Relaxed structures from a DFT study of an adlayer of CH2CHCH2 on Co/Si-terminated CoSi2(110)

They can include metastable forms and reference structures, such as a clean host or a free molecule. Learned potentials proposed many of the starting structures, and made any amorphous part.

A slab (C15Co30H25Si60), relaxed in rev-vdW-DF2 with the first 54 atoms held:
130
Lattice="11.3475 0 0 -3.7825 10.6985 0 0 0 25" pbc="T T F"
Co 0 0 6
Si 6.935 0.446 6
Si 9.456 1.337 6
Co 5.043 1.783 6
Si 0.63 2.229 6
Si 3.152 3.12 6
Co -1.261 3.566 6
Si 5.674 4.012 6
Si 8.195 4.904 6
Co 3.783 5.349 6
Si -0.63 5.795 6
Si 1.891 6.687 6
Co -2.522 7.132 6
Si 4.413 7.578 6
Si 6.935 8.47 6
Co 2.522 8.915 6
Si -1.891 9.361 6
Si 0.63 10.253 6
Si 1.261 0.446 7.891
Co 8.195 0.892 7.891
Si 3.783 1.337 7.891
Si 6.304 2.229 7.891
Co 1.891 2.675 7.891
Si 8.826 3.12 7.891
Si 0 4.012 7.891
Co 6.935 4.458 7.891
Si 2.522 4.904 7.891
Si 5.043 5.795 7.891
Co 0.63 6.241 7.891
Si 7.565 6.687 7.891
Si -1.261 7.578 7.891
Co 5.674 8.024 7.891
Si 1.261 8.47 7.891
Si 3.782 9.361 7.891
Co -0.63 9.807 7.891
Si 6.304 10.253 7.891
Co 0 0 9.783
Si 6.935 0.446 9.783
Si 9.456 1.337 9.783
Co 5.043 1.783 9.783
Si 0.63 2.229 9.783
Si 3.152 3.12 9.783
Co -1.261 3.566 9.783
Si 5.674 4.012 9.783
Si 8.195 4.904 9.783
Co 3.783 5.349 9.783
Si -0.63 5.795 9.783
Si 1.891 6.687 9.783
Co -2.522 7.132 9.783
Si 4.413 7.578 9.783
Si 6.935 8.47 9.783
Co 2.522 8.915 9.783
Si -1.891 9.361 9.783
Si 0.63 10.253 9.783
Si 1.279 0.411 11.643
Si 3.783 1.277 11.629
Si 2.494 4.88 11.609
Si 1.252 8.454 11.647
Co -0.626 9.755 11.56
Si 6.276 10.24 11.607
Co 8.154 0.899 11.709
Si 6.25 2.227 11.741
Co 1.881 2.657 11.706
Si 8.824 3.131 11.665
Si -0.03 3.991 11.715
Co 6.915 4.473 11.735
Si 4.983 5.786 11.74
Co 0.588 6.218 11.739
Si 7.554 6.714 11.664
Co 5.603 8.016 11.718
Si 3.702 9.373 11.746
Si -1.309 7.558 11.751
Si 9.58 1.339 13.339
Si 3.282 3.054 13.365
Si 8.329 4.99 13.377
Si 2.013 6.65 13.371
Si 6.971 8.527 13.391
Si 0.617 2.151 13.486
Si -1.832 9.445 13.492
Si 0.571 10.158 13.462
Co 7.565 10.647 13.479
Si 6.904 0.421 13.585
Co 4.959 1.628 13.63
Si 5.65 3.982 13.577
Co 3.686 5.205 13.628
Si -0.645 5.789 13.616
Si 4.368 7.57 13.592
Co 10.059 3.544 13.667
Co 8.746 7.204 13.688
Co 2.397 8.811 13.675
H 6.131 6.54 15.043
H 7.413 3.039 15.064
H 4.948 10.207 15.085
C 6.376 3.345 15.27
C 5.102 6.861 15.266
C 3.907 10.514 15.279
C 0.72 2.043 15.419
C 4.127 2.117 15.501
C 5.553 2.108 15.519
C -0.143 3.259 15.515
C 4.265 5.638 15.522
C 2.841 5.692 15.507
C -0.505 6.423 15.463
C -1.584 7.456 15.544
H 0.415 4.187 15.632
C 1.663 9.317 15.604
C 3.08 9.287 15.559
H 3.609 3.066 15.695
H 2.375 6.665 15.7
H 0.472 6.845 15.706
H -1.261 8.485 15.731
H 0.237 1.132 15.807
C 9.823 3.243 15.762
C 8.423 7.127 15.783
H 1.152 10.272 15.763
H 3.602 1.261 15.935
H 1.704 2.159 15.878
H 9.353 2.298 16.046
H 2.29 4.867 15.965
H 7.725 0.553 16.105
H 6.02 1.315 16.104
H 6.418 4.069 16.109
H 4.716 4.834 16.103
H 8.152 6.119 16.109
H 5.169 7.571 16.113
H 7.741 7.912 16.116
H 1.148 8.494 16.102
H 3.563 8.478 16.105
H 9.328 4.126 16.167
H -0.699 5.608 16.172

A slab (C15Co30H25Si60), relaxed in rev-vdW-DF2 with the first 54 atoms held:
130
Lattice="11.3475 0 0 -3.7825 10.6985 0 0 0 25" pbc="T T F"
Co 0 0 6
Si 6.935 0.446 6
Si 9.456 1.337 6
Co 5.043 1.783 6
Si 0.63 2.229 6
Si 3.152 3.12 6
Co -1.261 3.566 6
Si 5.674 4.012 6
Si 8.195 4.904 6
Co 3.783 5.349 6
Si -0.63 5.795 6
Si 1.891 6.687 6
Co -2.522 7.132 6
Si 4.413 7.578 6
Si 6.935 8.47 6
Co 2.522 8.915 6
Si -1.891 9.361 6
Si 0.63 10.253 6
Si 1.261 0.446 7.891
Co 8.195 0.892 7.891
Si 3.783 1.337 7.891
Si 6.304 2.229 7.891
Co 1.891 2.675 7.891
Si 8.826 3.12 7.891
Si 0 4.012 7.891
Co 6.935 4.458 7.891
Si 2.522 4.904 7.891
Si 5.043 5.795 7.891
Co 0.63 6.241 7.891
Si 7.565 6.687 7.891
Si -1.261 7.578 7.891
Co 5.674 8.024 7.891
Si 1.261 8.47 7.891
Si 3.782 9.361 7.891
Co -0.63 9.807 7.891
Si 6.304 10.253 7.891
Co 0 0 9.783
Si 6.935 0.446 9.783
Si 9.456 1.337 9.783
Co 5.043 1.783 9.783
Si 0.63 2.229 9.783
Si 3.152 3.12 9.783
Co -1.261 3.566 9.783
Si 5.674 4.012 9.783
Si 8.195 4.904 9.783
Co 3.783 5.349 9.783
Si -0.63 5.795 9.783
Si 1.891 6.687 9.783
Co -2.522 7.132 9.783
Si 4.413 7.578 9.783
Si 6.935 8.47 9.783
Co 2.522 8.915 9.783
Si -1.891 9.361 9.783
Si 0.63 10.253 9.783
Si 1.297 0.462 11.59
Si 6.274 2.29 11.637
Si 5.049 5.763 11.628
Si -1.238 7.569 11.608
Si 3.842 9.389 11.586
Co 8.168 0.931 11.683
Si 3.814 1.317 11.678
Co 1.921 2.692 11.675
Si 0.023 3.972 11.655
Co 6.979 4.476 11.721
Si 2.54 4.926 11.671
Co 0.667 6.265 11.736
Si 7.62 6.703 11.711
Si 1.315 8.511 11.708
Co -0.597 9.794 11.748
Si 6.288 10.269 11.656
Si 8.888 3.134 11.769
Co 5.684 7.995 11.752
Si 6.772 0.544 13.34
Si -0.7 5.63 13.343
Si 3.228 3.175 13.386
Si 5.595 4.053 13.427
Si 4.353 7.455 13.421
Si -1.995 9.233 13.379
Co -3.708 10.63 13.422
Si 9.488 1.255 13.541
Si 0.637 2.074 13.461
Si 1.905 6.862 13.526
Si 0.706 10.231 13.55
Co 5.03 1.865 13.648
Si 8.204 4.873 13.607
Co -2.381 7.021 13.605
Si 6.992 8.426 13.579
Co 2.781 9.048 13.582
Co -1.096 3.479 13.713
Co 3.746 5.361 13.67
H 7.395 3.068 15.128
H 1.694 4.003 15.102
C 3.724 10.205 15.085
C 8.68 0.495 15.183
C 2.755 4.271 15.19
C 4.03 8.758 15.161
C 8.046 3.934 15.317
H 5.109 8.615 15.262
C 1.737 6.572 15.431
C 6.984 7.651 15.415
C -1.883 8.021 15.38
C 4.106 1.19 15.466
C 2.962 5.688 15.5
H 6.241 6.837 15.473
C 8.372 7.097 15.515
C 0.347 10.389 15.451
H 3.101 1.61 15.574
C 9.445 3.461 15.591
C -0.81 4.357 15.626
H -2.156 9.062 15.628
C 5.234 1.991 15.729
H 9.504 0.048 15.77
H 8.304 1.344 15.768
H -1.009 5.424 15.767
H 0.836 6.051 15.762
H -0.894 7.751 15.761
H -0.598 9.98 15.808
H 2.954 10.467 15.82
H 3.299 3.601 15.863
H 1.808 7.502 16.008
H 3.524 8.214 15.963
H 6.14 1.528 16.126
H 9.593 2.524 16.131
H 5.105 3.019 16.075
H 0.103 4.017 16.118
H 7.574 4.516 16.133
H 8.522 6.215 16.138
H 1.153 9.959 16.064
H 6.76 8.396 16.205
H 3.726 5.92 16.252

A slab (C15Co30H25Si60), relaxed in rev-vdW-DF2 with the first 54 atoms held:
130
Lattice="11.3475 0 0 -3.7825 10.6985 0 0 0 25" pbc="T T F"
Co 0 0 6
Si 6.935 0.446 6
Si 9.456 1.337 6
Co 5.043 1.783 6
Si 0.63 2.229 6
Si 3.152 3.12 6
Co -1.261 3.566 6
Si 5.674 4.012 6
Si 8.195 4.904 6
Co 3.783 5.349 6
Si -0.63 5.795 6
Si 1.891 6.687 6
Co -2.522 7.132 6
Si 4.413 7.578 6
Si 6.935 8.47 6
Co 2.522 8.915 6
Si -1.891 9.361 6
Si 0.63 10.253 6
Si 1.261 0.446 7.891
Co 8.195 0.892 7.891
Si 3.783 1.337 7.891
Si 6.304 2.229 7.891
Co 1.891 2.675 7.891
Si 8.826 3.12 7.891
Si 0 4.012 7.891
Co 6.935 4.458 7.891
Si 2.522 4.904 7.891
Si 5.043 5.795 7.891
Co 0.63 6.241 7.891
Si 7.565 6.687 7.891
Si -1.261 7.578 7.891
Co 5.674 8.024 7.891
Si 1.261 8.47 7.891
Si 3.782 9.361 7.891
Co -0.63 9.807 7.891
Si 6.304 10.253 7.891
Co 0 0 9.783
Si 6.935 0.446 9.783
Si 9.456 1.337 9.783
Co 5.043 1.783 9.783
Si 0.63 2.229 9.783
Si 3.152 3.12 9.783
Co -1.261 3.566 9.783
Si 5.674 4.012 9.783
Si 8.195 4.904 9.783
Co 3.783 5.349 9.783
Si -0.63 5.795 9.783
Si 1.891 6.687 9.783
Co -2.522 7.132 9.783
Si 4.413 7.578 9.783
Si 6.935 8.47 9.783
Co 2.522 8.915 9.783
Si -1.891 9.361 9.783
Si 0.63 10.253 9.783
Si 1.272 0.431 11.648
Si 2.496 4.893 11.61
Si 6.255 10.217 11.578
Co 8.165 0.921 11.656
Si 3.808 1.312 11.661
Si 6.25 2.275 11.671
Co 1.888 2.668 11.74
Si 8.813 3.162 11.66
Si -0.015 3.999 11.691
Co 6.884 4.47 11.729
Si 4.973 5.777 11.705
Si 7.589 6.681 11.667
Si -1.287 7.576 11.695
Co 5.651 7.981 11.72
Si 1.313 8.512 11.685
Si 3.789 9.355 11.653
Co -0.619 9.783 11.72
Co 0.666 6.275 11.77
Si 9.528 1.386 13.306
Si 6.846 0.488 13.358
Si 3.285 3.111 13.392
Si 8.203 4.923 13.436
Si -0.726 5.712 13.366
Si 7.065 8.467 13.366
Co 7.45 10.651 13.42
Si 0.56 2.131 13.478
Si -1.949 9.404 13.51
Si 0.723 10.267 13.455
Si 5.581 4.097 13.572
Co 3.567 5.327 13.592
Si 1.846 6.937 13.642
Si 4.399 7.442 13.575
Co 5.045 1.778 13.667
Co 10.009 3.574 13.747
Co 8.829 7.065 13.71
Co 2.663 9.036 13.679
H 1.57 3.968 14.918
H 4.733 10.523 15.029
C 2.617 4.217 15.073
C 3.678 10.207 15.138
C 0.539 1.951 15.432
C 2.761 5.618 15.431
C 4.832 7.971 15.389
C -1.737 9.42 15.437
C 6 2.494 15.484
C 5.951 3.994 15.478
C 1.494 6.43 15.475
H -0.587 7.565 15.535
C -1.613 7.926 15.5
H 5.726 8.607 15.498
C 3.57 8.789 15.477
H 7.011 2.091 15.552
C -0.396 3.119 15.637
H 0.06 1.002 15.726
H 0.609 5.807 15.665
H 6.902 0.145 15.831
C 4.904 1.646 15.752
C 9.556 3.003 15.751
H 3.12 3.541 15.776
H 6.884 4.457 15.825
C 8.688 7.044 15.818
H -0.866 9.952 15.839
H 9.114 2.014 15.897
H -2.655 9.781 15.924
H 1.497 2.031 15.96
H 0.059 4.038 16.009
H 5.09 0.624 16.09
H 5.12 4.405 16.069
H 4.914 7.143 16.102
H 3.986 2.058 16.175
H 8.994 3.816 16.215
H 3.543 5.87 16.154
H 8.939 6.041 16.17
H 1.498 7.259 16.189
H 7.741 7.439 16.192
H 2.861 8.538 16.272

A slab (C18Co30H30Si60), relaxed in rev-vdW-DF2 with the first 54 atoms held:
138
Lattice="11.3475 0 0 -3.7825 10.6985 0 0 0 25" pbc="T T F"
Co 0 0 6
Si 6.935 0.446 6
Si 9.456 1.337 6
Co 5.043 1.783 6
Si 0.63 2.229 6
Si 3.152 3.12 6
Co -1.261 3.566 6
Si 5.674 4.012 6
Si 8.195 4.904 6
Co 3.783 5.349 6
Si -0.63 5.795 6
Si 1.891 6.687 6
Co -2.522 7.132 6
Si 4.413 7.578 6
Si 6.935 8.47 6
Co 2.522 8.915 6
Si -1.891 9.361 6
Si 0.63 10.253 6
Si 1.261 0.446 7.891
Co 8.195 0.892 7.891
Si 3.783 1.337 7.891
Si 6.304 2.229 7.891
Co 1.891 2.675 7.891
Si 8.826 3.12 7.891
Si 0 4.012 7.891
Co 6.935 4.458 7.891
Si 2.522 4.904 7.891
Si 5.043 5.795 7.891
Co 0.63 6.241 7.891
Si 7.565 6.687 7.891
Si -1.261 7.578 7.891
Co 5.674 8.024 7.891
Si 1.261 8.47 7.891
Si 3.782 9.361 7.891
Co -0.63 9.807 7.891
Si 6.304 10.253 7.891
Co 0 0 9.783
Si 6.935 0.446 9.783
Si 9.456 1.337 9.783
Co 5.043 1.783 9.783
Si 0.63 2.229 9.783
Si 3.152 3.12 9.783
Co -1.261 3.566 9.783
Si 5.674 4.012 9.783
Si 8.195 4.904 9.783
Co 3.783 5.349 9.783
Si -0.63 5.795 9.783
Si 1.891 6.687 9.783
Co -2.522 7.132 9.783
Si 4.413 7.578 9.783
Si 6.935 8.47 9.783
Co 2.522 8.915 9.783
Si -1.891 9.361 9.783
Si 0.63 10.253 9.783
Si 3.734 1.327 11.566
Si 8.81 3.137 11.63
Si 5.055 5.794 11.625
Si -1.259 7.582 11.624
Si 1.252 8.432 11.633
Si 6.282 10.252 11.621
Si 1.224 0.423 11.719
Co 8.169 0.911 11.708
Si 6.26 2.251 11.703
Co 1.877 2.677 11.714
Si -0.03 3.953 11.686
Si 2.527 4.943 11.67
Co 0.615 6.207 11.749
Si 7.589 6.67 11.669
Co 5.66 8.028 11.703
Si 3.743 9.397 11.677
Co -0.654 9.802 11.729
Co 6.936 4.465 11.809
Si 9.577 1.418 13.338
Si 3.299 3.192 13.314
Si 0.78 10.234 13.328
Si -0.805 5.723 13.35
Si 4.257 7.536 13.356
Si 7.058 8.512 13.354
Si 6.877 0.51 13.527
Co 4.94 1.699 13.519
Si 0.636 2.17 13.545
Co -2.513 7.194 13.542
Co 10.001 3.567 13.594
Si 5.661 3.964 13.603
Co 3.836 5.344 13.551
Si 1.875 6.67 13.6
Co 2.49 8.869 13.567
Si -1.905 9.39 13.567
Co 7.478 10.685 13.615
Si 8.179 4.918 13.656
H 1.44 3.893 15.119
C -1.221 6.792 15.143
C 3.733 2.201 15.164
C 4.479 6.41 15.233
H 4.719 10.431 15.193
C 0.782 3.033 15.277
C 1.455 9.401 15.311
C 3.663 10.683 15.296
C 9.638 2.558 15.409
C 5.956 3.34 15.443
H -0.622 7.67 15.373
H 3.062 1.407 15.474
C 5.149 2.083 15.455
H 3.318 3.171 15.476
C -0.626 3.502 15.476
C 8.005 5.478 15.537
C 3.317 5.58 15.495
H -0.699 5.89 15.499
H 5.449 6.035 15.548
C 1.951 6.208 15.51
C 8.713 6.794 15.491
H 4.386 7.467 15.537
C 2.894 9.403 15.463
C 7.011 9.774 15.474
C -1.8 9.866 15.455
H 0.966 10.357 15.547
C -3.136 10.535 15.545
H 9.894 1.51 15.611
H 7.013 3.103 15.599
H 7.056 8.694 15.667
H -0.989 10.556 15.688
H 1.194 5.493 15.844
H 0.902 8.576 15.759
H 8.701 2.831 15.896
H 6.975 5.624 15.865
H 6.127 10.205 15.94
H 7.346 0.726 16.111
H 0.591 0.777 16.093
H 5.461 1.286 16.135
H 1.201 2.456 16.122
H -0.785 4.354 16.15
H 5.657 4.071 16.219
H 3.483 4.732 16.173
H 8.457 4.751 16.237
H 1.876 7.078 16.184
H 8.369 7.573 16.177
H 3.303 8.661 16.162
H -1.686 9.022 16.152

A slab (C18Co30H30Si60), relaxed in rev-vdW-DF2 with the first 54 atoms held:
138
Lattice="11.3475 0 0 -3.7825 10.6985 0 0 0 25" pbc="T T F"
Co 0 0 6
Si 6.935 0.446 6
Si 9.456 1.337 6
Co 5.043 1.783 6
Si 0.63 2.229 6
Si 3.152 3.12 6
Co -1.261 3.566 6
Si 5.674 4.012 6
Si 8.195 4.904 6
Co 3.783 5.349 6
Si -0.63 5.795 6
Si 1.891 6.687 6
Co -2.522 7.132 6
Si 4.413 7.578 6
Si 6.935 8.47 6
Co 2.522 8.915 6
Si -1.891 9.361 6
Si 0.63 10.253 6
Si 1.261 0.446 7.891
Co 8.195 0.892 7.891
Si 3.783 1.337 7.891
Si 6.304 2.229 7.891
Co 1.891 2.675 7.891
Si 8.826 3.12 7.891
Si 0 4.012 7.891
Co 6.935 4.458 7.891
Si 2.522 4.904 7.891
Si 5.043 5.795 7.891
Co 0.63 6.241 7.891
Si 7.565 6.687 7.891
Si -1.261 7.578 7.891
Co 5.674 8.024 7.891
Si 1.261 8.47 7.891
Si 3.782 9.361 7.891
Co -0.63 9.807 7.891
Si 6.304 10.253 7.891
Co 0 0 9.783
Si 6.935 0.446 9.783
Si 9.456 1.337 9.783
Co 5.043 1.783 9.783
Si 0.63 2.229 9.783
Si 3.152 3.12 9.783
Co -1.261 3.566 9.783
Si 5.674 4.012 9.783
Si 8.195 4.904 9.783
Co 3.783 5.349 9.783
Si -0.63 5.795 9.783
Si 1.891 6.687 9.783
Co -2.522 7.132 9.783
Si 4.413 7.578 9.783
Si 6.935 8.47 9.783
Co 2.522 8.915 9.783
Si -1.891 9.361 9.783
Si 0.63 10.253 9.783
Si 3.752 1.311 11.608
Si 8.783 3.13 11.608
Si 2.491 4.877 11.608
Si 7.522 6.696 11.608
Si 1.231 8.443 11.608
Si 6.261 10.262 11.608
Si 1.218 0.39 11.731
Co 8.143 0.91 11.705
Si 6.234 2.255 11.731
Co 1.858 2.636 11.705
Si -0.043 3.956 11.731
Co 6.882 4.476 11.705
Si 4.973 5.821 11.731
Co 0.598 6.202 11.705
Si -1.304 7.522 11.731
Co 5.621 8.042 11.705
Si 3.713 9.387 11.731
Co -0.663 9.768 11.705
Si 9.553 1.413 13.329
Si 3.271 3.132 13.33
Si 8.292 4.979 13.329
Si 2.01 6.699 13.33
Si 7.031 8.545 13.329
Si 0.75 10.265 13.33
Si 6.877 0.496 13.549
Si 0.613 2.163 13.549
Si 5.616 4.062 13.549
Si -0.648 5.729 13.549
Si 4.355 7.628 13.549
Si -1.909 9.296 13.549
Co 4.937 1.724 13.627
Co 9.962 3.556 13.628
Co 3.676 5.289 13.627
Co 8.702 7.122 13.628
Co 2.415 8.856 13.627
Co 7.441 10.688 13.628
H 2.674 0.414 14.986
H 7.38 3.153 14.988
H 1.413 3.98 14.986
H 6.118 6.718 14.989
H 0.153 7.546 14.986
H 4.858 10.285 14.988
C 0.816 3.096 15.235
C 6.359 3.465 15.236
C -0.445 6.662 15.235
C 5.098 7.031 15.236
C -1.706 10.228 15.235
C 3.837 10.597 15.236
C 5.542 2.239 15.514
C 4.123 2.286 15.529
C 9.683 2.609 15.53
C -0.589 3.536 15.515
C 4.281 5.805 15.514
C 2.862 5.853 15.529
C 8.423 6.175 15.53
C -1.849 7.102 15.515
C 1.601 9.418 15.529
C 3.021 9.372 15.514
C 7.162 9.74 15.53
C -3.111 10.668 15.515
H 9.911 1.545 15.665
H 3.634 3.257 15.666
H 8.651 5.112 15.665
H 2.373 6.824 15.665
H 7.39 8.677 15.665
H 1.112 10.389 15.665
H 7.683 0.627 16.066
H 0.534 0.881 16.098
H 6.007 1.444 16.098
H 3.597 1.486 16.052
H 1.324 2.569 16.065
H 8.772 2.901 16.054
H 6.422 4.193 16.066
H -0.727 4.447 16.098
H 4.746 5.01 16.098
H 2.336 5.053 16.052
H 0.063 6.135 16.065
H 7.512 6.467 16.054
H 5.161 7.759 16.067
H -1.987 8.014 16.098
H 1.075 8.618 16.052
H 3.485 8.576 16.098
H -1.198 9.702 16.066
H 6.25 10.033 16.054

A slab (C18Co30H30Si60), relaxed in rev-vdW-DF2 with the first 54 atoms held:
138
Lattice="11.3475 0 0 -3.7825 10.6985 0 0 0 25" pbc="T T F"
Co 0 0 6
Si 6.935 0.446 6
Si 9.456 1.337 6
Co 5.043 1.783 6
Si 0.63 2.229 6
Si 3.152 3.12 6
Co -1.261 3.566 6
Si 5.674 4.012 6
Si 8.195 4.904 6
Co 3.783 5.349 6
Si -0.63 5.795 6
Si 1.891 6.687 6
Co -2.522 7.132 6
Si 4.413 7.578 6
Si 6.935 8.47 6
Co 2.522 8.915 6
Si -1.891 9.361 6
Si 0.63 10.253 6
Si 1.261 0.446 7.891
Co 8.195 0.892 7.891
Si 3.783 1.337 7.891
Si 6.304 2.229 7.891
Co 1.891 2.675 7.891
Si 8.826 3.12 7.891
Si 0 4.012 7.891
Co 6.935 4.458 7.891
Si 2.522 4.904 7.891
Si 5.043 5.795 7.891
Co 0.63 6.241 7.891
Si 7.565 6.687 7.891
Si -1.261 7.578 7.891
Co 5.674 8.024 7.891
Si 1.261 8.47 7.891
Si 3.782 9.361 7.891
Co -0.63 9.807 7.891
Si 6.304 10.253 7.891
Co 0 0 9.783
Si 6.935 0.446 9.783
Si 9.456 1.337 9.783
Co 5.043 1.783 9.783
Si 0.63 2.229 9.783
Si 3.152 3.12 9.783
Co -1.261 3.566 9.783
Si 5.674 4.012 9.783
Si 8.195 4.904 9.783
Co 3.783 5.349 9.783
Si -0.63 5.795 9.783
Si 1.891 6.687 9.783
Co -2.522 7.132 9.783
Si 4.413 7.578 9.783
Si 6.935 8.47 9.783
Co 2.522 8.915 9.783
Si -1.891 9.361 9.783
Si 0.63 10.253 9.783
Si 3.711 1.323 11.584
Si 6.346 2.269 11.614
Si 0.017 4.016 11.616
Si 2.518 4.879 11.642
Si 7.528 6.682 11.605
Si 1.207 8.456 11.567
Si 6.285 10.268 11.632
Si 1.219 0.389 11.687
Si 8.871 3.101 11.678
Co 6.936 4.46 11.73
Si 5.012 5.812 11.717
Co 0.603 6.237 11.722
Si -1.309 7.54 11.714
Co 5.633 8.041 11.711
Si 3.729 9.387 11.713
Co -0.683 9.775 11.7
Co 8.203 0.903 11.81
Co 1.885 2.652 11.756
Co 5.04 1.725 13.343
Si 8.351 4.944 13.349
Si 2.01 6.689 13.34
Si 7.042 8.549 13.335
Si 0.749 10.291 13.282
Si 0.477 2.146 13.355
Co -1.208 3.625 13.543
Si 5.574 4.036 13.526
Si 4.338 7.674 13.54
Co 2.392 8.844 13.539
Si 6.887 0.434 13.579
Si 3.229 3.145 13.571
Co 3.729 5.372 13.576
Si -0.64 5.83 13.57
Co 8.726 7.119 13.592
Si -1.901 9.287 13.551
Co 7.486 10.693 13.596
Si 9.456 1.366 13.656
C 0.087 3.233 15.149
H 2.703 0.276 15.183
C 1.192 9.419 15.179
C 4.906 2.243 15.317
H 6.965 2.871 15.254
C 5.969 3.323 15.29
C 8.212 6.035 15.327
H 5.943 7.005 15.307
C 4.875 7.217 15.338
C -1.756 10.121 15.299
H 0.662 4.13 15.371
C 2.698 5.863 15.35
C 7.098 9.688 15.41
C 3.435 10.504 15.408
C 9.307 1.899 15.548
H 0.655 2.349 15.491
C 3.463 2.688 15.466
C 10.025 3.211 15.501
H 8.378 4.969 15.548
C 4.131 5.92 15.481
C -0.616 6.351 15.451
C -2.007 6.913 15.517
H 0.507 8.659 15.537
C 2.605 9.264 15.462
H 4.494 10.248 15.516
H 0.82 10.42 15.46
C -3.156 10.615 15.487
H 2.153 6.789 15.584
H 7.343 8.635 15.607
H 0.127 7.121 15.665
H 2.828 1.863 15.807
H 2.195 5 15.786
H 7.262 6.337 15.761
H 8.282 2.043 15.894
H 6.159 9.966 15.887
H 5.165 1.401 15.978
H 0.48 0.78 16.148
H 5.958 4.04 16.136
H 4.589 5.152 16.106
H 4.71 7.969 16.129
H -1.37 9.502 16.13
H 6.966 0.553 16.185
H 9.766 1.162 16.232
H 3.304 3.526 16.167
H 9.682 3.99 16.19
H -0.424 5.534 16.167
H -2.172 7.785 16.155
H 2.89 8.48 16.168

A slab (C18Co30H30Si60), relaxed in rev-vdW-DF2 with the first 54 atoms held:
138
Lattice="11.3475 0 0 -3.7825 10.6985 0 0 0 25" pbc="T T F"
Co 0 0 6
Si 6.935 0.446 6
Si 9.456 1.337 6
Co 5.043 1.783 6
Si 0.63 2.229 6
Si 3.152 3.12 6
Co -1.261 3.566 6
Si 5.674 4.012 6
Si 8.195 4.904 6
Co 3.783 5.349 6
Si -0.63 5.795 6
Si 1.891 6.687 6
Co -2.522 7.132 6
Si 4.413 7.578 6
Si 6.935 8.47 6
Co 2.522 8.915 6
Si -1.891 9.361 6
Si 0.63 10.253 6
Si 1.261 0.446 7.891
Co 8.195 0.892 7.891
Si 3.783 1.337 7.891
Si 6.304 2.229 7.891
Co 1.891 2.675 7.891
Si 8.826 3.12 7.891
Si 0 4.012 7.891
Co 6.935 4.458 7.891
Si 2.522 4.904 7.891
Si 5.043 5.795 7.891
Co 0.63 6.241 7.891
Si 7.565 6.687 7.891
Si -1.261 7.578 7.891
Co 5.674 8.024 7.891
Si 1.261 8.47 7.891
Si 3.782 9.361 7.891
Co -0.63 9.807 7.891
Si 6.304 10.253 7.891
Co 0 0 9.783
Si 6.935 0.446 9.783
Si 9.456 1.337 9.783
Co 5.043 1.783 9.783
Si 0.63 2.229 9.783
Si 3.152 3.12 9.783
Co -1.261 3.566 9.783
Si 5.674 4.012 9.783
Si 8.195 4.904 9.783
Co 3.783 5.349 9.783
Si -0.63 5.795 9.783
Si 1.891 6.687 9.783
Co -2.522 7.132 9.783
Si 4.413 7.578 9.783
Si 6.935 8.47 9.783
Co 2.522 8.915 9.783
Si -1.891 9.361 9.783
Si 0.63 10.253 9.783
Si 6.305 2.214 11.616
Si 0.034 4.048 11.599
Si 5.084 5.78 11.614
Si -1.246 7.624 11.642
Si 3.829 9.363 11.593
Si 6.293 10.255 11.61
Si 1.266 0.415 11.668
Co 8.199 0.904 11.701
Si 3.821 1.375 11.736
Co 1.908 2.691 11.707
Si 8.876 3.113 11.708
Co 6.966 4.425 11.693
Si 2.567 4.946 11.74
Co 0.671 6.291 11.714
Si 7.636 6.631 11.689
Co 5.731 8.008 11.683
Si 1.318 8.539 11.747
Co -0.604 9.84 11.816
Si 0.458 2.169 13.291
Si 5.583 3.906 13.339
Si -0.769 5.791 13.318
Si 7.114 8.509 13.337
Si 6.845 0.388 13.357
Si 4.405 7.489 13.362
Co 11.264 0.029 13.528
Si 9.43 1.375 13.537
Si 3.16 3.18 13.541
Si 8.233 4.839 13.535
Si 1.971 6.764 13.518
Co -1.175 3.63 13.59
Co 3.938 5.351 13.64
Co -2.462 7.169 13.605
Co 2.752 8.918 13.611
Si -1.903 9.383 13.648
Si 0.689 10.268 13.627
Co 5.141 1.766 13.652
H 2.202 1.481 15.04
H 1.138 5.018 14.983
H 6.479 5.7 14.988
H 0.133 8.356 15.12
C 6.71 9.609 15.125
C 2.886 2.312 15.245
C 7.503 5.406 15.232
C 1.743 5.897 15.224
C 0.72 9.263 15.312
H 5.705 9.974 15.313
C 8.908 1.804 15.357
H 7.829 1.982 15.373
C 4.263 1.781 15.514
C 9.629 3.105 15.514
C -0.305 3.171 15.477
C 3.136 5.428 15.519
C 4.262 6.299 15.529
C -1.615 6.606 15.474
C 8.306 6.642 15.49
H 6.793 8.566 15.483
C 2.145 8.887 15.516
C -2.147 9.886 15.548
C 3.154 9.893 15.455
C -3.525 10.47 15.492
H 0.264 2.253 15.64
C 5.386 2.651 15.571
H -1.13 5.635 15.627
H 6.63 0.227 15.672
H 5.212 3.723 15.712
H 4.116 7.375 15.675
H 4.117 9.651 15.905
H -1.433 10.627 15.914
H 0.17 4.026 15.956
H 1.231 6.451 16.034
H -1.084 7.405 15.991
H 4.345 0.853 16.084
H 9.148 1.054 16.134
H 6.269 2.305 16.114
H 2.444 2.898 16.07
H 9.12 3.897 16.063
H 3.244 4.518 16.11
H 7.454 4.677 16.065
H 5.146 5.946 16.06
H 7.854 7.415 16.124
H 2.357 8.005 16.12
H 0.028 0.594 16.177
H -2.061 9.01 16.215
H 0.276 9.766 16.19
